Relaxed structures from a DFT study of In on Al's site in Al (Fm-3m)

They can include metastable forms and reference structures, such as a clean host or a free molecule. Learned potentials proposed many of the starting structures, and made any amorphous part.

A periodic cell (Al107In), relaxed in PBEsol:
108
Lattice="0 0 12.0436 12.0436 0 0 0 12.0436 0" pbc="T T T"
Al 2.005 0.003 2.004
Al 0.011 2.02 2.012
Al 3.998 2.02 2.013
Al 2.005 4.022 2.008
Al 6.01 4.031 2.012
Al 10.043 4.031 2.013
Al 0.001 6.026 2.008
Al 4.008 6.025 2.008
Al 8.026 6.025 2.003
Al 2.005 8.029 2.008
Al 6.01 8.02 2.012
Al 10.043 8.02 2.012
Al 0.011 10.031 2.012
Al 3.999 10.031 2.012
Al 5.969 0.004 2.054
Al 10.086 0.004 2.055
Al 8.026 2.061 2.054
Al 8.027 9.988 2.054
Al 0.013 0.003 4.026
Al 3.998 0.003 4.026
Al 8.027 0.003 4.012
Al 2.005 2.015 4.014
Al 6.01 2.02 4.024
Al 10.043 2.02 4.024
Al 0 4.02 4.013
Al 4.01 4.02 4.013
Al 8.027 4.032 4.025
Al 2.005 6.025 4.01
Al 6.015 6.025 4.014
Al 10.038 6.025 4.014
Al 0 8.03 4.013
Al 4.01 8.03 4.013
Al 8.027 8.018 4.025
Al 2.005 10.035 4.015
Al 6.011 10.031 4.023
Al 10.043 10.031 4.024
Al 2.005 0.003 6.018
Al 6.02 0.003 6.018
Al 10.035 0.004 6.018
Al 0.001 2.015 6.018
Al 4.009 2.015 6.018
Al 8.027 2.011 6.017
Al 2.005 4.017 6.018
Al 6.015 4.021 6.018
Al 10.038 4.022 6.018
Al 4.013 6.025 6.018
Al 8.027 6.025 6.018
Al 12.041 6.025 6.018
Al 2.005 8.033 6.019
Al 6.015 8.029 6.018
Al 10.038 8.029 6.018
Al 0.001 10.035 6.018
Al 4.009 10.035 6.018
Al 8.027 10.039 6.018
Al 0.012 0.003 8.011
Al 3.998 0.004 8.011
Al 8.027 0.004 8.023
Al 2.004 2.016 8.022
Al 6.011 2.02 8.012
Al 10.043 2.02 8.012
Al 0 4.02 8.023
Al 4.01 4.02 8.023
Al 8.027 4.032 8.011
Al 2.005 6.025 8.026
Al 6.015 6.025 8.022
Al 10.038 6.025 8.022
Al -0.001 8.03 8.024
Al 4.01 8.031 8.024
Al 8.027 8.018 8.01
Al 2.005 10.035 8.022
Al 6.011 10.032 8.012
Al 10.043 10.031 8.012
Al 2.005 0.003 10.032
Al 5.97 0.005 9.982
Al 10.085 0.004 9.982
Al 0.01 2.02 10.024
Al 3.999 2.02 10.024
Al 8.026 2.061 9.982
Al 2.005 4.021 10.028
Al 6.01 4.031 10.024
Al 10.042 4.03 10.024
Al 0.001 6.025 10.028
Al 4.009 6.025 10.028
Al 8.027 6.024 10.032
Al 2.005 8.029 10.028
Al 6.011 8.02 10.024
Al 10.042 8.02 10.024
Al 0.01 10.031 10.024
Al 4 10.031 10.024
Al 8.027 9.989 9.982
Al 0 0.003 12.04
Al 4.011 0.003 12.04
In 8.028 0.002 12.04
Al 2.005 2.011 12.04
Al 5.969 2.061 12.04
Al 10.085 2.061 12.04
Al 0.013 4.032 12.04
Al 3.998 4.032 12.04
Al 8.027 4.018 12.04
Al 2.005 6.025 12.04
Al 6.02 6.025 12.04
Al 10.034 6.025 12.04
Al 0.013 8.017 12.04
Al 3.998 8.018 12.04
Al 8.027 8.031 12.04
Al 2.005 10.039 12.04
Al 5.969 9.989 12.04
Al 10.085 9.988 12.04
